Relaxed structures from a DFT study of a Si dangling bond (backed by three C) near the interface of Al2O3 on 4H-SiC(0001)

They can include metastable forms and reference structures, such as a clean host or a free molecule. Learned potentials proposed many of the starting structures, and made any amorphous part.

A periodic cell (Al100C150H7O162Si150, net moment 1 μB), relaxed in HSE06:
569
Lattice="10.6706 11.0892 0 -11.5242 11.0892 0 0.2194 0.2714 24.2736" pbc="T T T"
C -3.358 11.877 0.128
C 7.739 11.877 0.127
C -0.782 3.074 0.227
C -3.794 3.738 0.218
C -4.623 6.647 0.23
C 0.426 8.2 0.21
C -5.522 9.619 0.188
C 5.575 9.618 0.187
C -1.209 14.163 0.227
C -4.221 14.827 0.219
C -7.253 15.519 0.184
C 3.845 15.519 0.184
C -5.05 17.736 0.231
C -0.001 19.289 0.211
C 0.045 0.083 0.292
C -7.678 7.509 0.282
C 3.42 7.509 0.282
C -2.43 8.904 0.257
C -8.52 10.472 0.277
C 2.578 10.471 0.276
C -0.381 11.171 0.292
C -6.361 12.598 0.325
C 4.737 12.599 0.323
C -2.857 19.993 0.257
C 2.204 2.328 0.375
C 1.28 5.227 0.369
C -1.648 5.97 0.432
C 1.778 13.417 0.374
C 0.854 16.317 0.37
C -2.075 17.059 0.433
Si -2.501 2.512 0.797
Si -6.369 6.183 0.774
Si 4.729 6.183 0.774
Si -4.214 8.392 0.798
Si 6.884 8.392 0.798
Si -5.05 11.346 0.811
Si 6.048 11.346 0.81
Si -2.928 13.601 0.797
Si 0.449 1.832 0.888
Si -3.376 5.44 0.909
Si 1.693 7.007 0.87
Si -7.187 9.202 0.909
Si 3.91 9.202 0.909
Si -10.234 9.891 0.888
Si 0.864 9.891 0.887
Si -2.107 10.672 0.86
Si 8.99 10.672 0.86
Si 0.022 12.921 0.887
Si -5.927 14.351 0.852
Si 5.171 14.351 0.851
Si -3.803 16.529 0.91
Si 1.266 18.097 0.871
Si 2.625 4.047 1.006
Si -1.194 7.692 0.992
Si -8.045 12.153 0.99
Si 3.053 12.153 0.989
Si 2.198 15.136 1.005
Si -1.621 18.781 0.993
Si -0.401 4.732 1.058
Si -0.828 15.821 1.058
C -2.506 2.515 2.728
C -6.37 6.219 2.71
C 4.727 6.218 2.711
C -4.2 8.432 2.717
C 6.898 8.432 2.717
C -5.064 11.379 2.73
C 6.034 11.379 2.729
C -2.933 13.604 2.728
C 0.483 1.797 2.782
C -3.373 5.464 2.793
C 1.742 6.961 2.777
C -1.224 7.7 2.846
C -7.216 9.2 2.782
C 3.882 9.199 2.782
C -10.191 9.919 2.779
C 0.907 9.918 2.778
C -2.083 10.661 2.758
C 9.014 10.661 2.758
C -8.06 12.141 2.833
C 3.038 12.141 2.832
C 0.056 12.886 2.78
C -5.93 14.352 2.756
C 5.168 14.352 2.755
C -3.8 16.553 2.794
C 1.315 18.05 2.777
C -1.651 18.789 2.847
C 2.609 4.019 2.852
C -0.387 4.735 2.888
C 2.182 15.108 2.851
C -0.814 15.824 2.888
Si -1.236 1.296 3.396
Si -2.109 4.228 3.435
Si -5.088 4.99 3.39
Si 3.039 5.753 3.419
Si -2.945 7.198 3.409
Si -5.92 7.942 3.361
Si 5.178 7.942 3.361
Si -8.919 8.685 3.414
Si 2.179 8.685 3.413
Si -0.805 9.435 3.419
Si -3.789 10.156 3.379
Si 7.309 10.155 3.38
Si -6.761 10.905 3.418
Si 4.337 10.904 3.416
Si -9.776 11.641 3.422
Si 1.321 11.64 3.42
Si -1.663 12.385 3.395
Si -4.64 13.111 3.368
Si 6.458 13.111 3.367
Si -7.62 13.872 3.439
Si 3.478 13.872 3.437
Si -2.536 15.317 3.435
Si -5.514 16.079 3.392
Si 2.612 16.843 3.417
Si -3.372 18.287 3.41
Si -1.232 20.524 3.42
Si 0.903 3.504 3.464
Si 0.053 6.472 3.463
Si 0.476 14.593 3.463
Si -0.374 17.561 3.463
C -1.233 1.297 5.296
C 0.906 3.504 5.338
C -2.096 4.24 5.319
C 3.039 5.737 5.311
C 0.053 6.468 5.337
C -2.945 7.206 5.3
C -5.926 7.945 5.27
C 5.172 7.944 5.27
C -8.915 8.683 5.306
C 2.183 8.682 5.305
C -0.804 9.435 5.306
C -3.793 10.158 5.279
C 7.305 10.157 5.28
C -6.777 10.903 5.303
C 4.322 10.902 5.301
C -9.771 11.64 5.309
C 1.327 11.64 5.307
C -1.66 12.386 5.295
C -4.647 13.115 5.276
C 6.45 13.115 5.275
C -7.628 13.863 5.321
C 3.47 13.863 5.318
C 0.48 14.594 5.337
C -2.523 15.329 5.319
C -5.51 16.081 5.289
C 5.588 16.082 5.287
C 2.612 16.828 5.309
C -0.374 17.557 5.337
C -3.372 18.295 5.301
C -1.231 20.524 5.307
Si 0.474 1.779 5.939
Si 2.615 4.008 5.942
Si -0.383 4.739 5.945
Si -3.374 5.483 5.923
Si 4.746 6.227 5.925
Si 1.759 6.961 5.946
Si -1.236 7.707 5.927
Si -4.225 8.438 5.917
Si 6.873 8.438 5.918
Si -7.204 9.175 5.923
Si 3.894 9.175 5.922
Si 0.905 9.914 5.931
Si -2.09 10.661 5.918
Si 9.007 10.661 5.92
Si -5.07 11.39 5.914
Si 6.029 11.39 5.913
Si -8.061 12.134 5.929
Si 3.038 12.134 5.925
Si 0.048 12.868 5.937
Si -2.95 13.607 5.927
Si 8.148 13.607 5.927
Si -5.916 14.356 5.921
Si 5.181 14.356 5.919
Si 2.189 15.098 5.938
Si -0.81 15.827 5.945
Si -3.801 16.571 5.924
Si 4.319 17.316 5.924
Si 1.332 18.05 5.946
Si -1.663 18.796 5.928
Si 0.477 21.004 5.934
C 0.478 1.778 7.823
C 2.613 4.003 7.828
C -0.381 4.739 7.826
C -3.364 5.49 7.803
C 4.747 6.226 7.814
C 1.758 6.952 7.829
C -1.234 7.71 7.803
C -4.228 8.44 7.803
C 6.869 8.439 7.804
C -7.21 9.177 7.817
C 3.889 9.177 7.816
C 0.909 9.906 7.814
C -2.092 10.662 7.802
C 9.006 10.662 7.806
C -5.08 11.388 7.799
C 6.019 11.387 7.798
C -8.063 12.136 7.813
C 3.037 12.135 7.807
C 0.053 12.867 7.819
C -2.954 13.609 7.814
C 8.143 13.609 7.815
C -5.914 14.36 7.808
C 5.184 14.361 7.805
C 2.189 15.094 7.822
C -0.808 15.826 7.826
C -3.791 16.578 7.805
C 4.32 17.316 7.812
C 1.331 18.041 7.828
C -1.661 18.798 7.804
C 0.481 20.997 7.818
Si -0.816 3.006 8.434
Si -1.66 5.991 8.441
Si 0.472 8.181 8.45
Si -2.522 8.935 8.436
Si 8.575 8.934 8.437
Si -0.375 11.134 8.433
Si -3.386 11.881 8.438
Si 7.712 11.881 8.439
Si -6.35 12.632 8.425
Si 4.749 12.632 8.422
Si 1.765 13.368 8.446
Si -1.242 14.093 8.435
Si -7.198 15.587 8.44
Si 3.9 15.588 8.437
Si -2.087 17.078 8.442
Si -0.802 22.226 8.438
Si 1.328 5.228 8.462
Si -4.64 6.714 8.451
Si 3.464 7.453 8.454
Si -5.503 9.665 8.456
Si 5.595 9.665 8.457
Si -8.488 10.416 8.454
Si 2.61 10.416 8.45
Si -9.337 13.367 8.455
Si -4.212 14.869 8.455
Si 6.885 14.871 8.453
Si 0.902 16.315 8.46
Si -5.066 17.802 8.453
Si 3.037 18.542 8.453
Si 0.045 19.269 8.451
C -0.836 2.999 10.314
C -1.645 6.01 10.311
C -4.635 6.71 10.333
C 3.454 7.449 10.35
C 0.481 8.168 10.343
C -2.528 8.944 10.312
C 8.569 8.939 10.312
C -0.371 11.12 10.314
C -3.409 11.875 10.333
C 7.69 11.876 10.335
C -6.351 12.645 10.296
C 4.749 12.646 10.293
C -1.255 14.078 10.313
C -7.197 15.581 10.334
C 3.901 15.582 10.331
C -2.069 17.094 10.312
C -5.061 17.797 10.336
C 3.026 18.536 10.349
C 0.054 19.254 10.343
C -0.8 22.206 10.327
C 1.326 5.21 10.367
C -5.515 9.659 10.36
C 5.585 9.659 10.362
C -8.49 10.429 10.359
C 2.609 10.43 10.354
C -9.332 13.373 10.375
C 1.771 13.373 10.355
C -4.202 14.892 10.37
C 6.894 14.895 10.367
C 0.899 16.296 10.365
Si 0.456 1.77 10.916
Si -0.415 4.737 10.938
Si 4.762 6.224 10.94
Si 0.906 9.886 10.949
Si -2.101 10.661 10.902
Si 8.992 10.655 10.905
Si 0.046 12.854 10.896
Si -2.971 13.596 10.896
Si 8.123 13.599 10.894
Si -5.901 14.359 10.917
Si 5.196 14.361 10.915
Si 2.2 15.096 10.944
Si -0.84 15.817 10.938
Si 4.335 17.314 10.938
Si 2.626 4.01 10.951
Si -3.316 5.553 11.03
Si 1.751 6.927 10.965
Si -1.243 7.73 10.956
Si -4.226 8.427 10.991
Si 6.872 8.424 10.993
Si -7.221 9.169 10.953
Si 3.876 9.171 10.953
Si -5.123 11.386 10.975
Si 5.975 11.388 10.975
Si -8.036 12.158 10.964
Si 3.063 12.16 10.956
Si -3.74 16.638 11.031
Si 1.324 18.012 10.964
Si -1.67 18.815 10.955
Si 0.48 20.97 10.954
H 4.733 6.198 12.43
H 0.07 12.808 12.371
H 4.307 17.286 12.428
O -0.535 4.682 12.519
O -2.021 10.74 12.535
O 9.066 10.721 12.537
O -0.955 15.75 12.519
O 2.793 4.027 12.63
O 1.839 6.882 12.627
O -1.353 7.907 12.608
O -4.189 8.296 12.589
O 6.91 8.291 12.591
O -7.34 9.258 12.605
O 3.755 9.266 12.605
O 0.889 9.688 12.593
O -5.349 11.433 12.604
O 5.751 11.444 12.606
O -7.883 12.25 12.64
O 3.211 12.255 12.633
O -3.086 13.533 12.558
O 8.007 13.539 12.555
O -5.904 14.287 12.589
O 5.194 14.286 12.587
O 2.362 15.111 12.625
O 1.41 17.962 12.627
O -1.778 18.988 12.608
O 0.464 20.761 12.595
O -3.114 5.729 12.655
O -3.531 16.81 12.658
Al -2.988 7.432 13.544
Al -6.85 10.827 13.469
Al 4.246 10.838 13.471
Al 3.612 14.005 13.547
Al -3.413 18.518 13.548
Al -7.485 14.007 13.553
Al -1.721 4.07 13.655
Al 2.014 8.494 13.667
Al -0.939 9.44 13.682
Al -1.961 12.133 13.746
Al 9.152 12.118 13.73
Al 6.487 13.445 13.743
Al -2.156 15.182 13.664
Al 1.583 19.57 13.671
Al -1.354 20.515 13.683
Al -4.613 13.457 13.751
Al 2.564 5.424 13.93
Al 2.129 16.504 13.931
O -0.723 2.591 14.071
O -1.193 13.7 14.135
O -0.629 11.116 14.412
O 10.489 11.107 14.394
O -3.34 3.762 14.581
O -2.404 8.91 14.61
O -8.379 10.131 14.595
O 2.721 10.138 14.596
O -3.566 12.12 14.6
O 7.548 12.114 14.595
O 4.722 13.047 14.631
O -6.37 13.059 14.637
O -3.776 14.865 14.584
O -2.822 19.992 14.612
O 3.945 4.4 14.728
O 2.878 7.086 14.722
O 3.512 15.481 14.726
O 2.448 18.166 14.724
O 0.479 8.789 14.771
O 0.05 19.853 14.773
Al -10.003 11.039 14.873
Al 1.081 11.029 14.874
O -9.488 12.749 14.89
O 1.589 12.742 14.891
Al 0.72 2.788 15.04
O 1.28 4.54 14.95
O 0.844 15.627 14.957
O -1.31 5.176 15.058
O -5.957 10.485 15.14
O 5.145 10.484 15.139
Al 0.28 13.876 15.061
O -1.747 16.302 15.055
O -3.44 6.813 15.234
O -3.885 17.908 15.236
Al -3.117 5.13 15.713
Al -3.556 16.228 15.72
Al -4.412 11.187 15.779
Al 6.692 11.186 15.773
Al 0.157 5.473 15.976
Al -0.277 16.569 15.979
Al -7.282 9.62 16.064
Al 3.818 9.619 16.063
Al -2.941 8.383 16.215
Al -6.781 12.464 16.237
Al 4.32 12.459 16.237
Al -3.37 19.471 16.216
Al -7.078 15.478 16.416
Al 4.018 15.475 16.414
Al 2.838 7.163 16.48
Al 2.413 18.25 16.481
O -0.148 2.389 16.615
O 0.971 6.889 16.608
Al 0.374 8.619 16.598
O -10.518 10.673 16.62
O 0.579 10.669 16.627
O -0.568 13.478 16.641
O 0.549 17.975 16.621
Al -0.052 19.704 16.599
O -6.571 8.011 16.822
O 4.527 8.011 16.823
O -8.792 8.882 16.846
O 2.306 8.881 16.845
O -5.294 15.463 16.761
O 5.803 15.459 16.755
O -3.732 10.016 16.893
O 7.367 10.014 16.891
O -5.124 12.472 16.895
O 5.979 12.472 16.888
O -7.632 11.125 17.024
O 3.47 11.121 17.026
O -7.473 13.859 17.133
O 3.625 13.855 17.131
O -1.39 8.461 17.151
O -1.817 19.545 17.152
O -2.204 5.07 17.318
O 3.253 5.535 17.262
O -2.633 16.158 17.319
O 2.828 16.621 17.262
Al 0.231 0.95 17.559
O 0.358 4.697 17.632
Al -0.193 12.031 17.567
O -0.076 15.79 17.637
Al -1.056 3.569 17.743
O -3.807 7.45 17.708
Al -4.675 14.036 17.697
Al 6.424 14.036 17.694
O -4.233 18.538 17.711
Al -1.484 14.658 17.756
Al -9.182 10.44 17.856
Al 1.92 10.437 17.857
O -2.994 13.719 18.094
O 8.106 13.721 18.089
Al -5.469 7.784 18.199
Al 5.629 7.784 18.201
Al 1.887 5.162 18.415
Al -2.46 6.479 18.358
O -9.683 12.185 18.378
O 1.418 12.18 18.383
Al 1.456 16.254 18.413
Al -2.885 17.568 18.36
O -1.441 11.226 18.545
O 9.654 11.226 18.535
O 0.581 9.061 18.629
Al -8.245 13.194 18.573
Al 2.851 13.194 18.572
O 0.154 20.154 18.627
Al -3.97 10.313 18.68
Al 7.129 10.313 18.678
O -5.55 9.482 18.89
O 5.55 9.483 18.889
Al -1.199 9.068 18.976
Al -1.626 20.158 18.974
O -0.457 2.61 19.223
O 2.38 3.548 19.204
O -0.892 13.706 19.241
O 1.95 14.638 19.201
O -8.397 9.988 19.345
O 2.703 9.984 19.345
O -1.283 7.239 19.421
Al -2.375 12.548 19.402
Al 8.724 12.548 19.395
O -5.362 14.55 19.364
O 5.736 14.551 19.361
O -1.708 18.33 19.423
O -5.738 6.462 19.514
O 5.36 6.461 19.515
O -4.152 11.9 19.55
O 6.947 11.901 19.545
O -6.925 12.274 19.485
O 4.174 12.274 19.484
O -2.905 9.306 19.615
O 8.194 9.307 19.614
O 1.696 6.426 19.683
Al -6.789 10.464 19.677
Al 4.31 10.465 19.676
O 1.27 17.518 19.683
O -2.968 5.516 19.765
Al 1.78 8.418 19.843
O -3.393 16.605 19.767
Al 1.353 19.509 19.841
Al -4.624 5.118 19.947
Al -5.049 16.208 19.948
Al 1.013 2.833 20.115
Al 0.586 13.925 20.119
Al -5.609 13.141 20.459
Al 5.488 13.142 20.457
O -7.724 8.123 20.62
O 3.372 8.119 20.622
Al -1.671 6.293 20.925
Al -2.097 17.382 20.927
O -0.891 9.697 20.97
O -1.318 20.788 20.969
Al -6.67 6.888 21.06
Al 4.427 6.886 21.062
O -10.008 12.456 21.053
O 1.088 12.457 21.054
O 0.678 4.173 21.197
O -1.911 12.244 21.206
O 9.188 12.248 21.201
O 0.254 15.266 21.199
Al 1.504 5.807 21.428
Al -2.584 9.189 21.414
Al 8.515 9.189 21.413
O -6.591 10.32 21.442
O 4.507 10.319 21.44
Al 1.078 16.898 21.429
O 1.367 9.092 21.527
Al -0.374 11.351 21.502
Al 10.724 11.353 21.502
O 0.94 20.179 21.527
O 3.423 5.467 21.61
O -7.106 13.642 21.615
O 3.991 13.643 21.613
O 2.996 16.559 21.61
O -0.075 6.843 21.732
O -2.819 7.4 21.715
O -0.502 17.933 21.734
O -3.245 18.49 21.716
O -4.651 5.146 21.784
O -4.322 13.428 21.794
O 6.776 13.429 21.792
O -5.077 16.236 21.785
O -5.372 7.872 21.859
O 5.726 7.872 21.86
O -1.852 4.696 22.018
Al 3.025 9.326 22.05
O -3.836 10.357 21.974
O 7.262 10.358 21.972
O -2.278 15.786 22.019
Al -8.073 9.327 22.05
Al -8.541 12.531 22.138
Al 2.556 12.531 22.138
Al -3.27 12.029 22.385
Al 7.829 12.031 22.382
Al -3.441 3.957 22.524
Al -0.013 8.528 22.53
Al -5.352 9.591 22.497
Al 5.747 9.591 22.495
Al -3.868 15.046 22.525
Al -0.439 19.616 22.531
Al -4.213 6.784 22.575
Al -7.585 15.152 22.627
Al 3.513 15.153 22.626
Al -4.64 17.873 22.576
Al -0.26 4.215 22.742
Al -0.685 15.306 22.742
O 2.759 10.962 23.049
O -7.565 8.06 23.146
O 3.533 8.058 23.146
O -1.744 9.143 23.134
O -8.34 10.962 23.05
O -2.17 20.233 23.133
O 2.609 2.814 23.195
O 1.223 5.262 23.229
O -11.145 11.439 23.154
O -0.045 11.435 23.153
O 2.183 13.903 23.194
O 0.797 16.353 23.23
H -6.167 12.865 23.505
H 4.931 12.865 23.503
H -1.376 6.288 23.618
H -1.804 17.378 23.618
